Relaxed structures from a DFT study of S on O's site in Ga2O3 (C2/m)

They can include metastable forms and reference structures, such as a clean host or a free molecule. Learned potentials proposed many of the starting structures, and made any amorphous part.

A periodic cell (Ga68O101S), relaxed in r2SCAN:
170
Lattice="-3.3555 -4.5596 -11.2827 -1.3864 -12.1589 5.6413 -10.8701 6.0794 -5.6413" pbc="T T T"
Ga -13.53 1.524 -15.261
O -13.061 -4.559 -13.487
O -13.078 -1.515 -13.491
O -13.071 1.516 -13.488
Ga -10.191 -3.051 -12.942
Ga -10.196 -0.013 -12.939
O -9.184 -4.569 -12.679
O -9.199 -1.531 -12.653
Ga -13.414 -6.077 -12.332
Ga -13.427 -3.032 -12.339
Ga -13.435 0 -12.33
O -11.519 -6.077 -11.65
O -5.379 -4.555 -11.666
O -11.542 -3.029 -11.654
O -11.535 -0.003 -11.641
O -7.426 -6.078 -11.039
O -13.577 -7.592 -10.926
O -13.584 -4.564 -10.927
O -7.447 -3.049 -10.923
O -13.589 -1.517 -10.925
Ga -5.534 -6.079 -10.256
Ga -5.538 -3.027 -10.256
Ga -11.688 -10.645 -10.227
Ga -11.718 -7.614 -10.238
Ga -11.721 -4.544 -10.246
Ga -11.696 -1.515 -10.243
Ga -11.699 1.518 -10.243
O -9.815 -7.645 -9.971
O -9.817 -4.516 -9.978
Ga -8.888 -6.08 -9.909
O -3.629 -6.079 -9.938
O -9.784 -1.52 -9.906
O -9.79 1.516 -9.906
Ga -8.772 -9.125 -9.601
Ga -8.778 -3.034 -9.61
Ga -8.794 0 -9.62
O -12.046 -12.164 -9.069
O -12.054 -9.128 -9.071
O -5.809 -7.626 -9.11
O -12.022 -6.078 -9.083
O -5.812 -4.532 -9.113
O -12.056 -3.03 -9.079
O -5.905 -1.516 -9.082
O -12.051 0.002 -9.08
O -12.039 3.041 -9.09
S -7.911 -6.082 -7.959
O -8.312 0.028 -7.853
O -8.315 -12.19 -7.843
O -8.327 -9.18 -7.822
O -8.328 -2.982 -7.833
Ga -5.444 -13.68 -7.305
Ga -5.451 -10.641 -7.298
Ga -11.579 -9.136 -7.303
Ga -5.474 -7.599 -7.296
Ga -11.561 -6.08 -7.308
Ga -5.471 -4.557 -7.301
Ga -11.582 -3.024 -7.309
Ga -5.444 -1.518 -7.307
Ga -11.579 0.009 -7.309
Ga -11.564 3.045 -7.32
O -4.452 -12.161 -7.016
O -10.586 -10.655 -7.006
O -4.464 -9.12 -7.008
O -10.582 -7.613 -7.016
O -4.477 -6.078 -7.002
O -10.584 -4.546 -7.02
O -4.456 -3.038 -7.017
O -10.585 -1.507 -7.014
O -10.576 1.524 -7.031
O -10.568 4.56 -7.035
Ga -8.676 -13.699 -6.68
Ga -8.671 -10.69 -6.68
Ga -2.547 -3.041 -6.698
Ga -8.668 -1.472 -6.691
Ga -8.67 1.534 -6.683
Ga -8.702 -7.711 -6.578
Ga -8.703 -4.451 -6.587
O -6.778 -13.684 -6.001
O -6.781 -10.66 -5.986
O -12.913 -9.126 -6.004
O -12.896 -6.08 -6.006
O -6.777 -1.502 -6
O -6.777 1.525 -5.996
O -6.749 -7.666 -5.913
O -6.748 -4.495 -5.92
O -8.84 -12.171 -5.278
O -2.716 -4.559 -5.287
O -8.846 -3.013 -5.257
O -2.697 -1.515 -5.305
O -8.833 0.006 -5.29
O -8.834 3.038 -5.279
O -8.846 -9.15 -5.247
O -8.832 -6.081 -5.236
Ga -6.942 -12.158 -4.59
Ga -6.922 -9.127 -4.558
Ga -13.071 -7.601 -4.606
Ga -6.922 -3.033 -4.574
Ga -6.938 0.008 -4.606
Ga -6.949 3.039 -4.584
Ga -6.95 -6.079 -4.548
O -5.014 -15.186 -4.289
O -5.031 -12.156 -4.262
O -11.162 -7.603 -4.271
O -11.16 -4.563 -4.268
O -11.167 -1.52 -4.261
O -5.031 0.007 -4.275
O -11.144 1.503 -4.289
O -5.019 -9.127 -4.231
O -5.04 -6.081 -4.24
O -5.021 -3.027 -4.248
Ga -4.038 -13.672 -3.977
Ga -4.034 -10.644 -3.967
Ga -10.192 -9.127 -3.952
Ga -4.04 -7.598 -3.967
Ga -10.177 -6.084 -3.951
Ga -4.046 -4.559 -3.982
Ga -10.187 -3.039 -3.957
Ga -4.028 -1.508 -4.008
Ga -10.161 -0.008 -3.979
Ga -10.18 3.034 -3.982
O -7.31 -1.51 -3.451
O -7.293 -10.643 -3.424
O -7.303 -7.605 -3.399
O -7.301 -4.548 -3.403
O -7.302 1.515 -3.434
O -3.531 -1.516 -2.255
O -3.563 -13.679 -2.21
O -3.556 -10.641 -2.199
O -9.699 -9.112 -2.193
O -3.571 -7.596 -2.193
O -9.704 -6.082 -2.188
O -3.569 -4.568 -2.209
O -9.7 -3.039 -2.196
O -3.568 1.522 -2.217
Ga -6.824 -10.64 -1.652
Ga -6.843 -1.518 -1.689
Ga -6.824 -7.598 -1.635
Ga -6.824 -4.551 -1.636
O -5.829 -12.159 -1.377
O -5.831 -9.121 -1.361
O -5.835 -6.074 -1.353
O -11.958 -4.557 -1.388
O -5.826 -3.024 -1.386
Ga -3.917 -12.161 -1.053
Ga -3.897 -3.035 -1.095
Ga -3.899 -0.006 -1.095
Ga -3.922 -9.118 -1.044
Ga -10.053 -7.597 -1.029
Ga -3.929 -6.076 -1.034
Ga -10.055 -4.564 -1.041
O -2.036 -9.115 -0.354
O -2.038 -6.078 -0.356
O -8.176 -4.568 -0.354
O -2.026 -3.042 -0.382
O -8.164 -7.6 -0.34
O -4.087 -10.64 0.356
O -4.093 -7.6 0.367
O -10.22 -6.08 0.364
O -4.089 -4.551 0.366
Ga -2.2 -10.64 1.042
Ga -2.186 -4.575 1.032
Ga -2.207 -7.601 1.055
O -6.425 -9.119 1.378
O -6.423 -6.081 1.389
Ga -5.426 -10.633 1.653
Ga -5.431 -7.602 1.669
O -2.547 -12.16 2.192
O -2.552 -9.124 2.205
O -2.555 -6.085 2.209
Ga -2.075 -12.159 3.963
